Relaxed structures from a DFT study of Cl substituting for Ti at the coincidence interface of C54 TiSi2(001) with Ti-terminated TiN(111)

They can include metastable forms and reference structures, such as a clean host or a free molecule. Learned potentials proposed many of the starting structures, and made any amorphous part.

A slab (N57Si84Ti118, net moment 10.7 μB), relaxed in r2SCAN with the first 59 atoms held:
259
Lattice="11.873 4.1324 0 2.3153 12.3972 0 0 0 33.44" pbc="T T F"
N 5.993 2.881 12.629
N 10.833 10.036 12.637
N 9.554 12.662 12.638
N 11.152 15.067 12.637
N 1.489 0.721 12.671
N 3.136 3.07 12.661
N 10.489 5.062 12.72
N 7.623 5.269 12.656
N 4.684 5.479 12.679
N 1.853 5.725 12.714
N 12.097 7.457 12.729
N 9.222 7.666 12.7
N 6.315 7.886 12.724
N 3.45 8.088 12.681
N 7.937 10.29 12.687
N 5.061 10.464 12.736
N 2.166 10.709 12.698
N 12.441 12.46 12.67
N 6.671 12.865 12.661
Ti 6.109 4.567 13.722
Ti 10.93 11.698 13.731
Ti 4.564 2.109 13.843
Ti 7.717 6.919 13.849
Ti 9.324 9.356 13.83
Ti 5.141 12.143 13.834
Ti 1.655 2.391 13.873
Ti 8.968 4.285 13.901
Ti 3.227 4.673 13.916
Ti 4.81 7.104 13.888
Ti 1.941 7.447 13.91
Ti 12.232 9.164 13.885
Ti 3.497 9.743 13.884
Ti 8.077 11.992 13.892
Ti 2.341 12.381 13.874
Ti 12.467 14.15 13.855
Ti 9.672 14.332 13.866
Ti 10.572 6.721 13.986
Ti 6.492 9.552 13.988
Si 6.182 6.657 16.047
Si 10.833 9.557 16.049
Si 13.532 13.508 16.039
Si 8.488 13.602 16.032
Si 1.203 1.204 16.094
Si 3.486 2.709 16.054
Si 8.522 5.519 16.061
Si 8.543 10.79 16.062
Si 3.856 11.013 16.078
Si 10.798 15.091 16.07
Ti 6.071 3.892 16.218
Si 3.765 5.577 16.19
Si 1.316 6.602 16.196
Ti 10.915 12.4 16.217
Ti 1.279 3.96 16.28
Ti 10.782 3.991 16.3
Ti 3.899 8.213 16.301
Ti 8.494 8.15 16.286
Ti 6.212 12.269 16.264
Si 6.184 9.599 16.443
Si 10.831 6.714 16.457
Ti 4.488 2.155 6.504
Ti 1.608 2.373 6.511
Ti 8.99 4.333 6.507
Ti 6.106 4.551 6.503
Ti 3.222 4.767 6.507
Ti 10.603 6.722 6.513
Ti 7.722 6.941 6.51
Ti 4.84 7.161 6.512
Ti 1.958 7.377 6.51
Ti 12.215 9.114 6.511
Ti 9.335 9.328 6.511
Ti 6.455 9.548 6.514
Ti 3.575 9.77 6.515
Ti 10.95 11.723 6.502
Ti 8.069 11.939 6.505
Ti 5.189 12.158 6.512
Ti 2.312 12.38 6.511
Ti 12.569 14.12 6.505
Ti 9.687 14.336 6.499
N 2.988 1.429 7.669
N 7.487 3.607 7.662
N 4.602 3.824 7.663
N 1.723 4.041 7.671
N 11.983 5.781 7.675
N 9.105 5.998 7.674
N 6.219 6.217 7.67
N 3.337 6.436 7.67
N 10.717 8.386 7.674
N 7.835 8.604 7.674
N 4.955 8.823 7.676
N 2.077 9.044 7.673
N 12.332 10.782 7.669
N 9.449 10.995 7.667
N 6.569 11.213 7.671
N 3.691 11.435 7.677
N 11.066 13.393 7.661
N 8.183 13.608 7.662
N 12.685 15.787 7.67
Ti 1.488 0.704 8.904
Ti 5.984 2.88 8.884
Ti 3.102 3.097 8.897
Ti 10.485 5.057 8.91
Ti 7.602 5.276 8.893
Ti 4.717 5.49 8.892
Ti 1.841 5.707 8.904
Ti 12.099 7.447 8.909
Ti 9.216 7.665 8.908
Ti 6.334 7.882 8.91
Ti 3.455 8.1 8.91
Ti 10.832 10.054 8.895
Ti 7.947 10.27 8.903
Ti 5.069 10.488 8.909
Ti 2.19 10.711 8.903
Ti 12.447 12.45 8.89
Ti 9.564 12.664 8.885
Ti 6.682 12.879 8.895
Ti 11.183 15.062 8.893
N 4.486 2.15 10.164
N 1.604 2.374 10.188
N 8.989 4.336 10.173
N 6.1 4.553 10.16
N 3.214 4.766 10.177
N 10.604 6.72 10.19
N 7.723 6.94 10.186
N 4.831 7.16 10.185
N 1.955 7.378 10.178
N 12.216 9.111 10.184
N 9.33 9.321 10.183
N 6.448 9.542 10.194
N 3.571 9.765 10.191
N 10.947 11.72 10.165
N 8.058 11.936 10.171
N 5.184 12.152 10.183
N 12.565 14.125 10.173
N 9.678 14.332 10.156
N 14.18 16.515 10.19
Ti 7.493 3.609 11.426
Ti 4.593 3.827 11.432
Ti 6.208 6.224 11.443
Ti 12.336 10.777 11.444
Ti 9.438 10.984 11.431
Ti 11.062 13.397 11.428
Ti 8.186 13.605 11.437
Ti 2.983 1.427 11.451
Ti 1.724 4.044 11.482
Ti 11.985 5.788 11.489
Ti 9.107 5.997 11.475
Ti 3.337 6.426 11.472
Ti 10.722 8.378 11.472
Ti 7.82 8.6 11.484
Ti 4.952 8.828 11.498
Ti 2.057 9.044 11.457
Ti 6.563 11.204 11.478
Ti 3.681 11.436 11.461
Ti 12.684 15.79 11.474
Ti 4.927 1.938 18.236
Ti 12.067 14.342 18.239
Si 7.365 3.339 18.291
Si 2.588 3.352 18.336
Si 4.875 4.688 18.306
Ti 7.313 6.075 18.317
Si 2.54 8.798 18.342
Ti 9.695 10.21 18.314
Si 2.577 11.587 18.33
Si 12.122 11.605 18.309
Si 9.618 12.947 18.291
Si 4.853 12.959 18.304
Si 9.639 4.721 18.381
Ti 2.561 6.076 18.389
Ti 12.088 6.053 18.425
Si 4.997 7.462 18.402
Si 9.686 7.473 18.427
Si 7.317 8.817 18.422
Si 12.012 8.817 18.393
Ti 4.903 10.23 18.412
Si 7.358 11.56 18.363
Si 4.989 3.317 20.431
Si 7.239 12.957 20.449
Si 12.001 12.966 20.448
Ti 9.658 14.336 20.445
Si 0.164 0.518 20.516
Ti 2.577 1.938 20.477
Si 2.535 4.678 20.491
Si 7.276 4.661 20.455
Ti 4.93 6.055 20.49
Ti 9.691 6.064 20.522
Si 7.333 7.448 20.501
Si 2.591 7.471 20.5
Si 12.088 7.478 20.506
Si 4.902 8.809 20.512
Si 9.658 8.841 20.507
Ti 2.55 10.203 20.492
Ti 7.302 10.221 20.521
Ti 12.057 10.236 20.49
Si 4.959 11.63 20.515
Si 9.726 11.624 20.465
Si 12.065 15.716 20.455
Si 1.358 2.615 22.594
Si 6.107 2.607 22.558
Ti 3.768 4 22.6
Ti 8.512 4.002 22.594
Si 1.411 5.4 22.587
Si 6.169 5.392 22.58
Si 10.927 5.39 22.638
Si 3.719 6.764 22.629
Si 8.473 6.761 22.612
Ti 6.13 8.147 22.626
Ti 10.877 8.147 22.628
Si 3.771 9.524 22.629
Si 8.531 9.539 22.611
Si 6.058 10.89 22.645
Si 10.826 10.9 22.631
Ti 3.713 12.266 22.636
Ti 8.471 12.275 22.596
Ti 13.229 12.285 22.606
Si 6.122 13.65 22.625
Si 10.88 13.66 22.608
Si 13.174 15.022 22.605
Si 1.367 1.294 24.738
Ti 1.384 4.013 24.714
Ti 6.119 3.994 24.699
Si 8.525 5.416 24.729
Si 1.397 6.735 24.721
Si 6.124 6.718 24.731
Ti 8.517 8.153 24.739
Si 8.501 10.88 24.733
Si 8.445 13.68 24.714
Si 13.236 13.668 24.735
Si 10.763 15.037 24.742
Si 3.692 2.631 24.75
Ti 10.878 3.995 24.797
Si 3.816 5.388 24.75
Si 10.823 6.751 24.772
Ti 3.757 8.148 24.815
Si 6.18 9.514 24.773
Si 10.944 9.522 24.768
Si 3.706 10.878 24.759
Ti 6.085 12.269 24.836
Ti 10.861 12.284 24.826
Si 9.536 4.694 26.847
Ti 11.963 14.335 26.832
Ti 4.87 1.925 26.859
Si 2.513 3.393 26.919
Si 7.263 3.365 26.909
Si 4.985 4.627 26.893
Ti 2.646 6.091 26.871
Ti 7.333 6.075 26.907
Ti 12.001 6.064 26.901
Si 5.121 7.417 26.851
Si 9.695 7.523 26.904
Si 7.334 8.802 26.927
Si 12.136 8.762 26.929
Si 2.364 8.91 26.887
Ti 4.957 10.202 26.852
Ti 9.764 10.235 26.866
Si 2.671 11.519 26.901
Si 7.486 11.471 26.877
Si 12.246 11.457 26.863
Si 4.701 13.079 26.868
Si 9.458 13.091 26.859
